Relaxed structures: amorphous Hf12Te88 oxide

A learned potential made each cell by melting and quenching, and DFT then relaxed it at 0 K.

A cell of the glass, with its volume free (Hf4O66Te29), relaxed in r2SCAN+rVV10:
99
Lattice="11.5056 0 0 0 11.5056 0 0 0 11.5056" pbc="T T T"
O 2.629 1.349 0.138
O 7.809 8.203 0.32
Hf 6.212 9.421 0.323
O 7.177 11.234 0.726
Te 2.522 11.149 0.836
O 7.735 2.378 0.878
O 6.34 5.876 1.041
O 10.392 6.852 1.033
O 4.699 11.063 1.045
Te 5.997 1.147 1.084
Te 8.401 6.61 1.149
O 4.514 8.51 1.097
O 10.093 3.805 1.324
Te 3.084 7.292 1.357
O 0.533 11.331 1.445
O 0.96 5.172 1.494
Te 9.435 2.101 1.627
Te 2.1 3.655 1.633
O 4.93 3.564 1.699
O 1.878 8.559 2.084
Te 11.272 8.95 2.259
O 0.894 2.51 2.536
O 6.602 9.388 2.583
O 9.36 9.715 2.625
O 2.62 0.202 2.73
O 6.256 1.116 2.964
Te 0.776 0.576 3.314
O 7.116 4.053 3.257
O 2.856 4.344 3.344
Te 4.796 4.605 3.336
O 8.934 2.198 3.439
Te 5.041 9.785 3.656
O 10.997 7.792 3.763
O 0.444 10.012 3.772
O 9.409 5.404 3.93
O 4.526 7.979 3.913
Te 8.198 9.332 4.123
Te 7.118 2.439 4.317
Te 11.289 5.61 4.301
O 5.083 3.142 4.527
Te 7.69 5.573 4.759
O 1.925 7.323 4.902
O 6.328 9.856 5.039
O 8.717 10.909 4.997
O 1.822 0.945 5.139
O 11.441 3.868 5.115
O 4.272 5.699 5.367
Hf 0.438 8.666 5.565
O 10.067 1.514 5.839
O 7.636 4.006 5.758
Te 3.606 7.451 5.759
O 2.306 9.631 5.831
O 11.062 6.569 5.92
O 9.743 8.884 6.183
O 8.238 6.604 6.317
O 4.147 11.374 6.275
O 0.115 10.676 6.357
Te 2.051 11.318 6.628
Te 11.2 2.726 6.682
Hf 9.689 11.2 6.81
Te 3.114 4.455 6.873
Te 5.093 1.323 7.014
O 9.926 4.012 7.294
O 2.706 6.325 7.256
Te 9.585 7.429 7.409
O 3.542 2.261 7.479
O 0.404 8.157 7.629
O 5.583 7.237 7.744
O 7.912 0.187 7.792
O 4.676 4.635 7.973
O 10.495 1.302 8.245
Te 6.364 8.965 8.415
O 2.021 4.24 8.513
O 8.04 8.083 8.534
O 9.933 9.928 8.5
O 5.38 0.612 8.728
O 7.724 2.786 8.842
Te 8.762 4.309 8.827
O 1.345 1.675 9.1
Te 4.679 6.252 9.168
Te 1.237 7.533 9.285
Te 7.394 0.678 9.537
O 0.103 6.107 9.739
O 6.312 5.584 9.826
Te 2.541 2.947 9.851
O 7.066 10.233 9.932
Te 11.105 1.443 10.042
O 10.139 3.721 9.977
O 5.495 8.417 10.037
O 0.203 11.11 10.183
O 9.278 0.39 10.34
Te 10.183 9.929 10.33
O 0.13 8.622 10.378
O 1.152 3.633 10.966
O 4.099 4.916 11.029
O 2.44 7.307 11.137
O 8.808 5.542 11.156
Te 5.861 4.407 11.488
Hf 10.976 5.121 11.458

A cell of the glass, with its volume free (Hf4O66Te29), relaxed in r2SCAN+rVV10:
99
Lattice="11.4957 0 0 0 11.4957 0 0 0 11.4957" pbc="T T T"
O 4.673 4.264 0.074
Te 9.644 7.672 0.313
O 5.415 6.915 0.417
Te 3.198 8.2 0.352
O 7.484 1.191 0.453
O 4.494 9.532 0.499
Hf 11.148 3.362 0.657
O 7.161 4.763 0.735
O 7.838 8.546 0.679
Te 9.257 0.759 0.83
O 1.583 4.306 1.151
Te 2.407 0.769 1.313
O 0.748 1.602 1.405
Te 5.52 4.92 1.656
O 9.668 2.314 1.848
O 10.055 7.815 2.135
O 5.332 0.477 2.156
O 5.88 3.001 2.166
O 2.461 8.769 2.191
O 10.619 4.558 2.321
O 3.161 2.133 2.501
Te 1.271 5.885 2.526
Te 5.777 10.038 2.478
O 8.852 11.385 2.716
O 3.081 6.277 2.846
O 5.226 7.999 3.035
Te 11.254 9.027 3.232
Te 9.08 4.082 3.301
Te 4.869 1.945 3.37
O 4.198 10.207 3.564
Te 3.507 8.333 3.786
O 0.405 7.396 3.906
O 4.354 3.935 4.042
O 1.27 4.654 4.033
O 6.53 5.522 4.069
O 6.969 9.995 4.061
Te 0.18 1.962 4.179
O 9.178 5.816 4.221
Te 7.701 7.068 4.183
O 1.698 0.6 4.289
O 9.745 9.255 4.348
Te 8.569 11.027 4.519
O 7.207 1.284 4.67
O 9.994 3.269 4.717
O 10.646 0.578 4.933
O 1.112 9.556 4.865
Te 5.006 5.017 5.407
O 0.968 2.686 5.775
O 2.102 6.682 5.91
Te 1.424 11.096 5.939
Te 1.338 4.686 5.963
O 7.555 7.244 5.992
O 4.678 8.581 6.022
O 3.389 11.222 6.147
O 6.101 3.809 6.297
Te 6.342 1.483 6.367
O 3.097 4.256 6.395
O 6.117 10.954 6.616
Te 0.845 7.887 6.706
O 9.687 8.785 7.234
O 1.928 9.365 7.237
Te 4.535 9.972 7.183
O 7.895 1.653 7.341
Te 9.017 3.899 7.338
O 9.926 5.678 7.287
Te 3.34 1.948 7.92
Te 8.765 7.302 7.965
O 10.445 2.975 8.143
Te 8.528 10.584 8.203
O 1.648 1.241 8.394
O 1.25 7.156 8.431
O 4.56 0.795 8.822
Te 3.55 6.407 8.771
O 8.146 4.424 8.911
O 10.118 11.356 8.858
O 3.388 3.353 9.121
O 5.237 5.596 9.127
O 8.253 9.062 9.31
Hf 11.344 1.592 9.367
O 10.132 7.203 9.386
O 7.223 11.411 9.526
O 3.861 8.012 9.706
Te 0.02 5.885 9.799
O 6.359 2.678 9.927
Hf 6.633 4.694 10.21
O 2.57 5.612 10.199
O 7.491 6.632 10.243
Te 0.381 9.691 10.18
O 0.858 3.041 10.435
Te 6.018 0.97 10.53
O 0.506 0.009 10.602
O 10.047 2.002 10.92
Te 6.468 8.093 10.861
Hf 2.745 3.7 11.011
O 10.446 4.961 11.138
O 0.397 7.21 11.127
O 1.945 9.581 11.254
O 3.168 1.705 11.387
O 10.448 9.44 11.486
